Relaxed point defects in PCuN2 (I-42d)

Each is one defect in a periodic cell, named by the atoms that it adds and removes. Nearby atoms may have rearranged, and its site needn't be the most stable one. Unless it was free, the lattice is the bulk crystal's, which may come from another functional.

Li in place of one Cu atom (Cu45LiN92P46), relaxed in r2SCAN+rVV10:
184
Lattice="4.4475 -8.8951 -7.6845 -8.8951 -4.4475 -7.6845 -2.2238 6.6713 -11.5268" pbc="T T T"
P -6.671 -6.67 -26.885
Li -6.673 -6.666 -23.056
P -4.452 -4.452 -23.052
N -5.192 -5.571 -22.11
N -8.156 -3.338 -22.092
N -3.712 -3.337 -22.094
P -4.447 -6.667 -21.142
Cu -6.651 -4.442 -21.138
Cu -2.223 -4.445 -21.133
P -8.894 -2.227 -21.133
P -4.446 -2.224 -21.133
N -5.565 -7.408 -20.191
N -3.338 -5.934 -20.175
N -5.56 -2.959 -20.172
N -1.11 -2.96 -20.169
N -7.784 -1.488 -20.173
N -3.334 -1.487 -20.173
Cu -4.45 -8.89 -19.218
P -6.671 -6.672 -19.223
P -2.226 -6.672 -19.214
Cu -4.447 -4.447 -19.214
Cu 0.005 -4.445 -19.205
P -6.672 -2.223 -19.211
P -2.224 -2.224 -19.211
Cu -8.894 -0.001 -19.209
N -2.963 -7.784 -18.253
N -5.935 -5.561 -18.258
N -1.49 -5.56 -18.253
N -7.409 -3.338 -18.254
N -2.961 -3.336 -18.25
N -1.487 -1.111 -18.251
N -7.407 1.111 -18.251
N 1.489 -3.331 -18.231
N -5.935 -1.112 -18.249
Cu -4.449 -11.12 -17.286
P -2.225 -8.895 -17.291
Cu -4.449 -6.671 -17.294
P -6.672 -4.45 -17.295
P -2.223 -4.448 -17.29
Cu -8.893 -2.224 -17.29
Cu -4.447 -2.224 -17.29
Cu -0.006 -2.211 -17.288
P -6.672 -0.001 -17.288
P -2.222 0.002 -17.289
Cu -8.888 2.208 -17.287
N -3.337 -9.631 -16.329
N -5.559 -8.158 -16.331
N -1.113 -8.158 -16.331
N -7.784 -5.186 -16.333
N -3.337 -5.185 -16.331
N 1.11 -5.187 -16.33
N -5.56 -3.714 -16.333
N -1.111 -3.711 -16.331
N -7.785 -0.734 -16.328
N -3.336 -0.734 -16.33
N 1.123 -0.743 -16.313
N -10.019 0.749 -16.314
N -5.559 0.737 -16.329
N -1.109 0.736 -16.328
N -7.785 3.712 -16.331
P -4.449 -8.895 -15.368
Cu -6.671 -6.672 -15.371
Cu -2.224 -6.67 -15.369
P -4.449 -4.449 -15.37
P 0.004 -4.443 -15.367
Cu -6.671 -2.224 -15.372
Cu -2.225 -2.224 -15.371
P -8.903 0.005 -15.372
P -4.447 0.001 -15.368
P 0.005 -0.005 -15.369
Cu -6.672 2.226 -15.37
Cu -2.223 2.223 -15.369
N -3.711 -12.235 -14.39
N -5.185 -10.009 -14.406
N -3.713 -7.783 -14.409
N 0.736 -7.784 -14.409
N -5.186 -5.56 -14.409
N -0.736 -5.559 -14.41
N -8.158 -3.336 -14.41
N -3.713 -3.336 -14.409
N 0.746 -3.325 -14.426
N -9.633 -1.11 -14.409
N -5.186 -1.112 -14.408
N -0.74 -1.114 -14.41
N -8.156 1.111 -14.41
N -3.71 1.112 -14.407
N -5.184 3.336 -14.407
N -0.737 3.335 -14.406
Cu 2.206 -4.456 -13.454
Cu -2.224 -4.449 -13.45
P -8.895 -2.222 -13.451
P 0 -2.23 -13.457
P -4.452 -11.117 -13.439
Cu -2.224 -8.895 -13.45
P -4.448 -6.67 -13.448
P -0.001 -6.671 -13.449
Cu -6.672 -4.448 -13.448
P -4.449 -2.224 -13.448
Cu -6.673 -0.001 -13.448
Cu -2.222 0 -13.448
P -4.447 2.224 -13.447
Cu -2.222 4.449 -13.443
N -3.335 -10.379 -12.487
N -5.56 -7.407 -12.486
N -1.114 -7.407 -12.489
N -7.783 -5.934 -12.487
N -3.336 -5.934 -12.487
N 1.112 -5.937 -12.487
N -5.561 -2.961 -12.487
N -1.111 -2.961 -12.492
N -7.783 -1.489 -12.487
N -3.336 -1.488 -12.488
N 1.117 -1.487 -12.506
N -5.561 1.488 -12.489
N -1.113 1.49 -12.486
N -3.335 2.962 -12.485
Cu -4.448 -8.894 -11.526
Cu 0 -8.893 -11.525
P -6.672 -6.671 -11.524
P -2.224 -6.672 -11.527
P 2.226 -6.673 -11.527
Cu -4.449 -4.447 -11.525
Cu -0.001 -4.448 -11.53
P -6.672 -2.225 -11.525
P -2.223 -2.225 -11.53
Cu -4.449 0 -11.527
Cu 0.002 -0.005 -11.533
P -2.224 2.224 -11.524
N -2.96 -7.783 -10.565
N 1.491 -7.784 -10.563
N -5.937 -5.559 -10.562
N -1.487 -5.56 -10.567
N 2.962 -5.559 -10.569
N -7.41 -3.336 -10.563
N -2.959 -3.336 -10.568
N 1.489 -3.336 -10.575
N -5.935 -1.113 -10.565
N -1.486 -1.113 -10.568
N -2.961 1.111 -10.566
N -1.487 3.337 -10.563
P 2.227 -8.896 -9.602
Cu -4.447 -6.671 -9.605
Cu 0.002 -6.671 -9.607
P -6.673 -4.446 -9.601
P -2.223 -4.447 -9.606
P 2.225 -4.445 -9.61
Cu -4.447 -2.225 -9.606
Cu 0.003 -2.226 -9.611
P -2.223 -0.001 -9.607
Cu -4.448 2.223 -9.607
P -2.218 4.446 -9.594
N 3.337 -8.159 -8.638
N -7.784 -5.183 -8.637
N -3.336 -5.182 -8.645
N 1.112 -5.181 -8.649
N -5.56 -3.71 -8.641
N -1.111 -3.709 -8.646
N -3.336 -0.737 -8.647
N -1.111 0.736 -8.647
Cu -2.224 -6.671 -7.685
Cu 2.223 -6.669 -7.685
P -4.446 -4.447 -7.682
P 0.001 -4.447 -7.685
Cu -6.676 -2.225 -7.679
Cu -2.224 -2.223 -7.685
P -4.448 0 -7.686
P 0.001 -0.001 -7.686
Cu -2.223 2.223 -7.684
N -0.736 -5.559 -6.724
N -3.71 -3.334 -6.722
N 0.738 -3.336 -6.724
N -5.183 -1.112 -6.725
N -0.736 -1.113 -6.725
Cu -2.223 -4.447 -5.763
Cu 2.223 -4.447 -5.762
P -4.448 -2.223 -5.761
P 0.001 -2.224 -5.763
Cu -2.223 0 -5.765
N -1.111 -2.959 -4.802
N -3.335 -1.486 -4.801
N -1.111 1.487 -4.805
P -2.223 -2.223 -3.841
Cu 0.001 0.001 -3.842
N -1.484 -1.112 -2.88
